Relaxed structures: BiO2

In BiO2, one Bi atom in 16 (site 1 of 2) was replaced by Ge, As or Sn. All runs used one cell of 48 atoms, in which the atoms and the lattice relaxed.

BiO2 (Pnna), relaxed in r2SCAN+D3(BJ)-ATM:
{"group": "Pnna", "cell": {"a": 5.785, "b": 12.023, "c": 5.084}, "sites": [["Bi", "4c", 0.25, 0, 0.2263], ["Bi", "4d", 0.1345, 0.25, 0.75], ["O", "8e", 0.0765, 0.0952, 0.9265], ["O", "8e", 0.1243, 0.6783, 0.0033]]}

Ge substituting for Bi (site 1 of 2) in BiO2 (Pnna), 1 in 16, relaxed in r2SCAN:
{"group": "C2", "cell": {"a": 11.366, "b": 10.269, "c": 12.259, "beta": 94.64}, "sites": [["Bi", "2a", 0, 0.2613, 0], ["Bi", "2b", 0, 0.2421, 0.5], ["Bi", "2b", 0, 0.7313, 0.5], ["Bi", "4c", 0.06, 0.0079, 0.7393], ["Bi", "4c", 0.0649, 0.4937, 0.7461], ["Bi", "4c", 0.1778, 0.7441, 0.2494], ["Bi", "4c", 0.191, 0.249, 0.2572], ["Bi", "4c", 0.2436, 0.4866, 0.0071], ["Bi", "4c", 0.2487, 0.5125, 0.5002], ["Ge", "2a", 0, 0.8431, 0], ["O", "4c", 0.0242, 0.6472, 0.186], ["O", "4c", 0.0315, 0.1616, 0.1945], ["O", "4c", 0.0726, 0.9358, 0.9044], ["O", "4c", 0.0847, 0.3971, 0.325], ["O", "4c", 0.086, 0.9011, 0.319], ["O", "4c", 0.0867, 0.4064, 0.9054], ["O", "4c", 0.091, 0.0871, 0.589], ["O", "4c", 0.0922, 0.579, 0.5919], ["O", "4c", 0.1431, 0.8136, 0.0713], ["O", "4c", 0.1564, 0.6625, 0.4053], ["O", "4c", 0.1608, 0.1676, 0.41], ["O", "4c", 0.1612, 0.8514, 0.679], ["O", "4c", 0.1693, 0.3436, 0.6833], ["O", "4c", 0.17, 0.3334, 0.0981], ["O", "4c", 0.2194, 0.092, 0.8122], ["O", "4c", 0.2236, 0.5878, 0.8076]]}

Ge substituting for Bi (site 1 of 2) in BiO2 (Pnna), 1 in 16, relaxed in PBEsol:
{"group": "C2", "cell": {"a": 11.365, "b": 10.293, "c": 12.163, "beta": 94.94}, "sites": [["Bi", "2a", 0, 0.2604, 0], ["Bi", "2b", 0, 0.2455, 0.5], ["Bi", "2b", 0, 0.7353, 0.5], ["Bi", "4c", 0.0576, 0.0081, 0.7378], ["Bi", "4c", 0.0624, 0.4951, 0.7452], ["Bi", "4c", 0.1804, 0.744, 0.2506], ["Bi", "4c", 0.1929, 0.2488, 0.2579], ["Bi", "4c", 0.2448, 0.487, 0.0056], ["Bi", "4c", 0.2484, 0.5095, 0.5007], ["Ge", "2a", 0, 0.8391, 0], ["O", "4c", 0.0256, 0.6481, 0.183], ["O", "4c", 0.0329, 0.1609, 0.1919], ["O", "4c", 0.0728, 0.9327, 0.9034], ["O", "4c", 0.0865, 0.3966, 0.3295], ["O", "4c", 0.0876, 0.4054, 0.9043], ["O", "4c", 0.0882, 0.9005, 0.3245], ["O", "4c", 0.0927, 0.0882, 0.5882], ["O", "4c", 0.0933, 0.5812, 0.5921], ["O", "4c", 0.1456, 0.814, 0.0721], ["O", "4c", 0.1551, 0.6618, 0.4059], ["O", "4c", 0.159, 0.1661, 0.4097], ["O", "4c", 0.1596, 0.8519, 0.6739], ["O", "4c", 0.1671, 0.3458, 0.6777], ["O", "4c", 0.1695, 0.334, 0.0983], ["O", "4c", 0.2174, 0.0923, 0.8137], ["O", "4c", 0.2225, 0.5879, 0.8104]]}

Ge substituting for Bi (site 1 of 2) in BiO2 (Pnna), 1 in 16, relaxed in r2SCAN+D3(BJ)-ATM:
{"group": "C2", "cell": {"a": 11.31, "b": 10.232, "c": 12.211, "beta": 94.91}, "sites": [["Bi", "2a", 0, 0.2597, 0], ["Bi", "2b", 0, 0.2432, 0.5], ["Bi", "2b", 0, 0.7337, 0.5], ["Bi", "4c", 0.0587, 0.0079, 0.7387], ["Bi", "4c", 0.0634, 0.4941, 0.7458], ["Bi", "4c", 0.1791, 0.7445, 0.2496], ["Bi", "4c", 0.1923, 0.2488, 0.2576], ["Bi", "4c", 0.2435, 0.4878, 0.0069], ["Bi", "4c", 0.2481, 0.5111, 0.5002], ["Ge", "2a", 0, 0.8414, 0], ["O", "4c", 0.0235, 0.6491, 0.185], ["O", "4c", 0.0307, 0.1635, 0.1951], ["O", "4c", 0.0714, 0.9358, 0.9042], ["O", "4c", 0.0857, 0.4065, 0.9054], ["O", "4c", 0.0884, 0.3997, 0.3256], ["O", "4c", 0.0895, 0.9033, 0.3199], ["O", "4c", 0.091, 0.0862, 0.5883], ["O", "4c", 0.0919, 0.5792, 0.5919], ["O", "4c", 0.1447, 0.8128, 0.0709], ["O", "4c", 0.1563, 0.6634, 0.4056], ["O", "4c", 0.1576, 0.8489, 0.6782], ["O", "4c", 0.161, 0.1679, 0.4102], ["O", "4c", 0.1658, 0.342, 0.6822], ["O", "4c", 0.1713, 0.3324, 0.0979], ["O", "4c", 0.2198, 0.0903, 0.8114], ["O", "4c", 0.2244, 0.5859, 0.8076]]}

As substituting for Bi (site 1 of 2) in BiO2 (Pnna), 1 in 16, relaxed in r2SCAN:
48
Lattice="-5.7321 -0.0068 -5.0871 5.7411 0.0248 -5.0972 -0.0329 -12.0703 0.0208" pbc="T T T"
O -0.399 -1.16 -9.734
Bi -0.79 -2.978 -8.876
Bi 1.277 -6.056 -8.77
O -0.593 -4.907 -8.034
O 1.944 -9.804 -7.886
O -2.393 -2.141 -7.805
O -0.948 -9.838 -7.345
O 0.382 -2.19 -7.272
O 0.344 -7.162 -7.175
O 2.267 -4.902 -7.224
Bi -1.582 -6.061 -6.488
Bi 4.134 -6.026 -6.47
Bi -1.117 -0.109 -6.35
Bi 0.758 -9.045 -6.348
Bi -3.672 -2.993 -6.336
Bi 2.049 -3.002 -6.347
Bi 4.356 -0.153 -6.22
O -3.253 -1.02 -5.595
O -5.049 -11.023 -5.501
O 2.468 -1.14 -5.482
O 0.535 -10.95 -5.448
O -3.397 -8.202 -5.291
O 2.345 -8.194 -5.296
O -1.986 -3.751 -5.307
O 3.724 -3.811 -5.294
O -0.538 -8.215 -4.86
O 5.226 -8.229 -4.857
O -2.402 -10.953 -4.786
O -4.82 -3.795 -4.79
O 0.891 -3.797 -4.782
O 3.406 -10.966 -4.65
O -0.402 -1.104 -4.586
As -3.953 -11.915 -4.372
Bi 1.562 0.012 -3.885
Bi 3.625 -9.05 -3.821
Bi -2.123 -9.042 -3.793
Bi -0.79 -2.993 -3.77
Bi 1.275 -6.048 -3.655
O -2.516 -7.154 -2.981
O 3.223 -7.168 -2.979
O -0.59 -4.9 -2.896
O 1.919 -9.815 -2.813
O -2.344 -2.172 -2.66
O -0.913 -9.882 -2.292
O 0.482 -2.133 -2.287
O 0.339 -7.165 -2.072
O 2.276 -4.9 -2.12
Bi 0.754 -9.045 -1.263

As substituting for Bi (site 1 of 2) in BiO2 (Pnna), 1 in 16, relaxed in PBEsol:
48
Lattice="-5.7371 0.0033 -5.1078 5.7452 0.0252 -5.1169 -0.023 -11.9756 0.0335" pbc="T T T"
O -0.346 -1.125 -9.77
Bi -0.797 -2.941 -8.906
Bi 1.283 -6.016 -8.818
O -0.567 -4.857 -8.045
O 1.975 -9.775 -7.904
O -2.381 -2.061 -7.813
O -0.915 -9.793 -7.388
O 2.295 -4.856 -7.266
O 0.381 -2.118 -7.302
O 0.339 -7.104 -7.206
Bi -1.575 -6.005 -6.489
Bi 4.144 -5.982 -6.468
Bi 0.782 -8.977 -6.368
Bi -3.691 -2.962 -6.361
Bi 2.038 -2.976 -6.366
Bi -1.136 -0.122 -6.391
Bi 4.379 -0.15 -6.26
O -3.248 -1.011 -5.595
O -5.081 -10.919 -5.493
O 2.497 -1.139 -5.477
O 0.525 -10.86 -5.446
O -3.401 -8.078 -5.281
O 2.348 -8.08 -5.291
O -2.014 -3.754 -5.31
O 3.704 -3.814 -5.285
O -0.535 -8.1 -4.893
O 5.23 -8.104 -4.89
O -2.415 -10.854 -4.809
O -4.855 -3.802 -4.832
O 0.862 -3.806 -4.821
O 3.4 -10.873 -4.681
O -0.4 -1.089 -4.605
As -3.976 -11.811 -4.348
Bi 1.556 0.008 -3.888
Bi -2.099 -8.972 -3.802
Bi 3.652 -8.976 -3.828
Bi -0.807 -2.97 -3.78
Bi 1.283 -6.008 -3.689
O -2.525 -7.1 -2.972
O 3.217 -7.11 -2.974
O -0.565 -4.857 -2.884
O 1.956 -9.769 -2.794
O -2.341 -2.111 -2.648
O -0.878 -9.845 -2.308
O 0.491 -2.064 -2.317
O 0.333 -7.104 -2.087
O 2.306 -4.855 -2.149
Bi 0.777 -8.967 -1.26

As substituting for Bi (site 1 of 2) in BiO2 (Pnna), 1 in 16, relaxed in r2SCAN+D3(BJ)-ATM:
48
Lattice="-5.7067 -0.0065 -5.07 5.7142 0.0205 -5.0784 -0.0279 -12.0268 0.0161" pbc="T T T"
O -0.387 -1.15 -9.689
Bi 1.254 -6.043 -8.752
Bi -0.797 -2.968 -8.847
O -0.607 -4.894 -8.007
O 1.924 -9.771 -7.884
O -2.417 -2.131 -7.807
O -0.952 -9.8 -7.299
O 2.239 -4.893 -7.197
O 0.348 -2.18 -7.226
O 0.338 -7.136 -7.141
Bi -1.592 -6.047 -6.454
Bi 4.1 -6.017 -6.437
Bi 0.768 -9.015 -6.327
Bi -3.665 -2.984 -6.316
Bi 2.032 -2.992 -6.332
Bi -1.097 -0.114 -6.339
Bi 4.353 -0.151 -6.209
O -3.231 -1.023 -5.575
O -5.012 -10.987 -5.487
O 2.463 -1.137 -5.471
O 0.555 -10.918 -5.434
O -3.339 -8.17 -5.307
O 2.378 -8.165 -5.313
O 3.719 -3.795 -5.3
O -1.966 -3.739 -5.314
O -2.372 -10.921 -4.765
O -0.494 -8.187 -4.813
O 5.245 -8.199 -4.811
O -4.789 -3.779 -4.753
O 0.898 -3.779 -4.75
O 3.415 -10.933 -4.634
O -0.394 -1.099 -4.564
As -3.923 -11.881 -4.349
Bi 1.57 -0.003 -3.86
Bi -2.101 -9.012 -3.783
Bi 3.623 -9.019 -3.81
Bi -0.797 -2.984 -3.759
Bi 1.254 -6.033 -3.658
O -2.507 -7.126 -2.984
O 3.205 -7.14 -2.982
O -0.603 -4.889 -2.892
O 1.901 -9.775 -2.829
O -2.37 -2.159 -2.688
O -0.917 -9.843 -2.259
O 0.446 -2.125 -2.253
O 0.334 -7.137 -2.059
O 2.248 -4.89 -2.112
Bi 0.766 -9.011 -1.259

Sn substituting for Bi (site 1 of 2) in BiO2 (Pnna), 1 in 16, relaxed in r2SCAN:
{"group": "C2", "cell": {"a": 11.501, "b": 10.266, "c": 11.97, "beta": 93.44}, "sites": [["Bi", "2a", 0, 0.2622, 0], ["Bi", "2b", 0, 0.2418, 0.5], ["Bi", "2b", 0, 0.7383, 0.5], ["Bi", "4c", 0.0574, 0.001, 0.7434], ["Bi", "4c", 0.0609, 0.5017, 0.7514], ["Bi", "4c", 0.1903, 0.751, 0.2466], ["Bi", "4c", 0.1917, 0.2521, 0.2566], ["Bi", "4c", 0.2477, 0.5138, 0.4974], ["Bi", "4c", 0.2481, 0.9847, 0.9941], ["O", "4c", 0.0316, 0.6513, 0.1538], ["O", "4c", 0.0393, 0.1531, 0.192], ["O", "4c", 0.0766, 0.9127, 0.9019], ["O", "4c", 0.0825, 0.4008, 0.3227], ["O", "4c", 0.0829, 0.8927, 0.3217], ["O", "4c", 0.0882, 0.408, 0.9063], ["O", "4c", 0.089, 0.0867, 0.5908], ["O", "4c", 0.09, 0.5872, 0.5948], ["O", "4c", 0.1536, 0.6601, 0.399], ["O", "4c", 0.1628, 0.1703, 0.4117], ["O", "4c", 0.1656, 0.8212, 0.0786], ["O", "4c", 0.1666, 0.3368, 0.0983], ["O", "4c", 0.167, 0.8564, 0.6721], ["O", "4c", 0.1678, 0.3553, 0.6799], ["O", "4c", 0.2117, 0.0943, 0.8108], ["O", "4c", 0.2145, 0.5994, 0.8111], ["Sn", "2a", 0, 0.7763, 0]]}

Sn substituting for Bi (site 1 of 2) in BiO2 (Pnna), 1 in 16, relaxed in PBEsol:
{"group": "C2", "cell": {"a": 11.572, "b": 10.303, "c": 11.847, "beta": 92.79}, "sites": [["Bi", "2a", 0, 0.2616, 0], ["Bi", "2b", 0, 0.2451, 0.5], ["Bi", "2b", 0, 0.74, 0.5], ["Bi", "4c", 0.0555, 0.0006, 0.7441], ["Bi", "4c", 0.0587, 0.5033, 0.7518], ["Bi", "4c", 0.1931, 0.7511, 0.2473], ["Bi", "4c", 0.1934, 0.2515, 0.2558], ["Bi", "4c", 0.2478, 0.9861, 0.9952], ["Bi", "4c", 0.2482, 0.5107, 0.4977], ["O", "4c", 0.0396, 0.6442, 0.1488], ["O", "4c", 0.0499, 0.1411, 0.183], ["O", "4c", 0.0749, 0.3904, 0.327], ["O", "4c", 0.0758, 0.8827, 0.3274], ["O", "4c", 0.0815, 0.9051, 0.9003], ["O", "4c", 0.091, 0.0919, 0.5931], ["O", "4c", 0.0928, 0.5923, 0.5968], ["O", "4c", 0.0932, 0.403, 0.9033], ["O", "4c", 0.1504, 0.6525, 0.3956], ["O", "4c", 0.161, 0.1665, 0.4102], ["O", "4c", 0.1613, 0.3429, 0.1001], ["O", "4c", 0.1619, 0.8268, 0.0817], ["O", "4c", 0.1744, 0.8664, 0.6676], ["O", "4c", 0.175, 0.3667, 0.6742], ["O", "4c", 0.2021, 0.1039, 0.8192], ["O", "4c", 0.2043, 0.6105, 0.82], ["Sn", "2a", 0, 0.7725, 0]]}

Sn substituting for Bi (site 1 of 2) in BiO2 (Pnna), 1 in 16, relaxed in r2SCAN+D3(BJ)-ATM:
{"group": "C2", "cell": {"a": 11.435, "b": 10.247, "c": 11.924, "beta": 93.8}, "sites": [["Bi", "2a", 0, 0.2609, 0], ["Bi", "2b", 0, 0.2433, 0.5], ["Bi", "2b", 0, 0.7401, 0.5], ["Bi", "4c", 0.0559, 0.0014, 0.7427], ["Bi", "4c", 0.0591, 0.5016, 0.7506], ["Bi", "4c", 0.1918, 0.7513, 0.2471], ["Bi", "4c", 0.1934, 0.2517, 0.2573], ["Bi", "4c", 0.2471, 0.5125, 0.4973], ["Bi", "4c", 0.2483, 0.9859, 0.9941], ["O", "4c", 0.0311, 0.6526, 0.154], ["O", "4c", 0.0382, 0.1557, 0.193], ["O", "4c", 0.0751, 0.9142, 0.902], ["O", "4c", 0.0869, 0.4031, 0.3238], ["O", "4c", 0.0869, 0.4083, 0.9063], ["O", "4c", 0.0878, 0.8965, 0.3225], ["O", "4c", 0.0889, 0.086, 0.5902], ["O", "4c", 0.0897, 0.5865, 0.5941], ["O", "4c", 0.153, 0.6609, 0.3989], ["O", "4c", 0.162, 0.853, 0.6716], ["O", "4c", 0.1633, 0.3523, 0.6787], ["O", "4c", 0.1636, 0.1712, 0.4126], ["O", "4c", 0.1672, 0.8205, 0.0782], ["O", "4c", 0.1679, 0.336, 0.0983], ["O", "4c", 0.2127, 0.092, 0.8096], ["O", "4c", 0.2155, 0.5964, 0.8102], ["Sn", "2a", 0, 0.7762, 0]]}
